Relaxed surfaces of Bi4As2Se3 (P-3m1)

Miller indices refer to the conventional cell with roughly a = 4.2 Å, c = 17.1 Å. A slab's termination, or an adsorbate's site, needn't be the most stable one. Unless it was free, the lattice is the bulk crystal's, which may come from another functional.

A (0001) slab (2 As, 4 Bi and 3 Se atoms), relaxed in r2SCAN:
9
Lattice="4.1923 0 0 -2.0961 3.6306 0 0 0 28.4907" pbc="T T F"
Se 2.096 1.21 7.237
Bi 0 0 8.751
As 0 2.42 10.73
Bi 2.096 1.21 12.301
Se 0 0 14.245
Bi 0 2.42 16.19
As 2.096 1.21 17.761
Bi 0 0 19.739
Se 0 2.42 21.254
